Relaxed crystal structures

Zn3GaN3 (Cm), relaxed in r2SCAN:
{"group": "Cm", "cell": {"a": 11.623, "b": 3.229, "c": 4.942, "beta": 117.36}, "sites": [["N", "2a", 0, 0, 0], ["N", "2a", 0.3643, 0, 0.4085], ["N", "2a", 0.694, 0, 0.699], ["Zn", "2a", 1.0234, 0.5, 0.2982], ["Ga", "2a", 0.3383, 0.5, 0.5969], ["Zn", "2a", 0.7557, 0.5, 0.9688], ["Zn", "2a", 0.0567, 0.5, 0.8401]]}

TlCa3N3 (P4/mmm), relaxed in r2SCAN:
{"group": "P4/mmm", "cell": {"a": 3.548, "c": 9.473}, "sites": [["Ca", "1a", 0, 0, 0], ["Ca", "2h", 0.5, 0.5, 0.2457], ["Tl", "1b", 0, 0, 0.5], ["N", "1c", 0.5, 0.5, 0], ["N", "2g", 0, 0, 0.2829]]}

Ca3AlN3 (P4/mmm), relaxed in r2SCAN:
{"group": "P4/mmm", "cell": {"a": 3.547, "c": 9.02}, "sites": [["Ca", "1a", 0, 0, 0], ["Ca", "2h", 0.5, 0.5, 0.2548], ["Al", "1b", 0, 0, 0.5], ["N", "1c", 0.5, 0.5, 0], ["N", "2g", 0, 0, 0.3063]]}

Mg3GaN3 (P2/m), relaxed in r2SCAN:
{"group": "P2/m", "cell": {"a": 5.904, "b": 3.353, "c": 8.805, "beta": 103.05}, "sites": [["Ga", "2m", 0.8716, 0, 0.1084], ["Mg", "2n", 0.372, 0.5, 0.1158], ["Mg", "2m", 0.2924, 0, 0.3852], ["Mg", "2n", 0.7986, 0.5, 0.3867], ["N", "2m", 0.2012, 0, 0.1427], ["N", "2n", 0.7243, 0.5, 0.1459], ["N", "1c", 0, 0, 0.5], ["N", "1h", 0.5, 0.5, 0.5]]}

Na3MoN3 (Cmc21), relaxed in r2SCAN:
{"group": "Cmc2_1", "cell": {"a": 10.728, "b": 6.431, "c": 6.194}, "sites": [["Mo", "4a", 0, 0.1655, 0.166], ["N", "4a", 0, 0.0553, 0.4587], ["N", "8b", 0.1363, 0.3233, 0.1219], ["Na", "8b", 0.2623, 0.5435, 0.9048], ["Na", "4a", 0, 0.637, 0.1932]]}

K3MoN3 (Cmcm), relaxed in SCAN:
{"group": "Cmcm", "cell": {"a": 12.049, "b": 7.052, "c": 6.443}, "sites": [["K", "4c", 0, 0.3586, 0.25], ["K", "8e", 0.2346, 0, 0], ["Mo", "4c", 0, 0.8471, 0.25], ["N", "4a", 0, 0, 0], ["N", "8g", 0.123, 0.7008, 0.25]]}

Li3MoN3 (Cc), relaxed in r2SCANh:
{"group": "Cc", "cell": {"a": 5.763, "b": 10.214, "c": 5.844, "beta": 109.58}, "sites": [["Mo", "4a", 0.011, 0.0677, 0.997], ["N", "4a", 0.8945, 0.9215, 0.145], ["N", "4a", 0.3369, 0.0841, 0.1109], ["N", "4a", 0.9057, 0.219, 0.0836], ["Li", "4a", 0.9994, 0.4374, 0.9843], ["Li", "4a", 0.017, 0.7403, -0.0168], ["Li", "4a", 0.2617, 0.254, 0.2219]]}

Na3MoN3 (Cc), relaxed in r2SCAN:
{"group": "Cc", "cell": {"a": 6.397, "b": 13.085, "c": 5.909, "beta": 118.98}, "sites": [["Mo", "4a", 0.013, 0.0667, 0.991], ["N", "4a", 0.9412, 0.9451, 0.1302], ["N", "4a", 0.3163, 0.1056, 0.2011], ["N", "4a", 0.8221, 0.166, -0.0014], ["Na", "4a", 0.0355, 0.5414, 1.0048], ["Na", "4a", 0.1107, 0.8169, 0.9637], ["Na", "4a", 0.1349, 0.2994, 0.0346]]}

Na3MoN3 (Pc), relaxed in SCAN:
{"group": "Pc", "cell": {"a": 6.436, "b": 6.524, "c": 5.869, "beta": 118.63}, "sites": [["Mo", "2a", 0.013, 0.1344, 0.991], ["N", "2a", 0.955, 0.8887, 0.1341], ["N", "2a", 0.3072, 0.2281, 0.2044], ["N", "2a", 0.8076, 0.3253, 0.978], ["Na", "2a", 0.5157, 0.0926, -0.013], ["Na", "2a", 0.0842, 0.3945, 0.4548], ["Na", "2a", 0.6423, 0.375, 0.5201]]}

Na3MoN3 (C2/m), relaxed in SCAN:
{"group": "C2/m", "cell": {"a": 6.631, "b": 10.559, "c": 6.091, "beta": 97.42}, "sites": [["Mo", "4i", 0.1793, 0, 0.1504], ["N", "4i", 0.8924, 0, 0.171], ["N", "8j", 0.3064, 0.1399, 0.267], ["Na", "4i", 0.6228, 0, 0.3627], ["Na", "4g", 0, 0.2628, 0], ["Na", "4h", 0, 0.2025, 0.5]]}

Na3MoN3 (C2/m), relaxed in r2SCAN:
{"group": "C2/m", "cell": {"a": 6.009, "b": 10.699, "c": 6.593, "beta": 93.55}, "sites": [["Mo", "4i", 0.1745, 0, 0.1553], ["N", "4i", 0.8498, 0, 0.1392], ["N", "8j", 0.2907, 0.1432, 0.2625], ["Na", "8j", 0.6966, 0.1442, 0.3688], ["Na", "4g", 0, 0.2585, 0]]}

K3MoN3 (Cmcm), relaxed in r2SCAN:
{"group": "Cmcm", "cell": {"a": 12.08, "b": 7.074, "c": 6.46}, "sites": [["K", "4c", 0, 0.3586, 0.25], ["K", "8e", 0.2346, 0, 0], ["Mo", "4c", 0, 0.8473, 0.25], ["N", "4a", 0, 0, 0], ["N", "8g", 0.1227, 0.7014, 0.25]]}

Mg3GaN3 (C2/m), relaxed in r2SCAN:
{"group": "C2/m", "cell": {"a": 17.239, "b": 3.353, "c": 5.91, "beta": 96.39}, "sites": [["Ga", "4i", 0.0534, 0, 0.183], ["Mg", "4i", 0.5591, 0, 0.6851], ["Mg", "4i", 0.1916, 0, 0.9032], ["Mg", "4i", 0.6944, 0, 0.392], ["N", "4i", 0.0708, 0, 0.8703], ["N", "4i", 0.5735, 0, 0.3479], ["N", "4i", 0.253, 0, 0.2502]]}

Mg3GaN3 (Cc), relaxed in r2SCAN:
{"group": "Cc", "cell": {"a": 6.056, "b": 10.364, "c": 6.065, "beta": 114.12}, "sites": [["Ga", "4a", 0.005, 0.0552, 0.997], ["N", "4a", 0.8751, 0.9185, 0.133], ["N", "4a", 0.3516, 0.0939, 0.1127], ["N", "4a", 0.8833, 0.23, 0.0987], ["Mg", "4a", 1.0046, 0.4653, 0.9663], ["Mg", "4a", -0.0003, 0.757, 0.9849], ["Mg", "4a", 0.2486, 0.2546, 0.234]]}
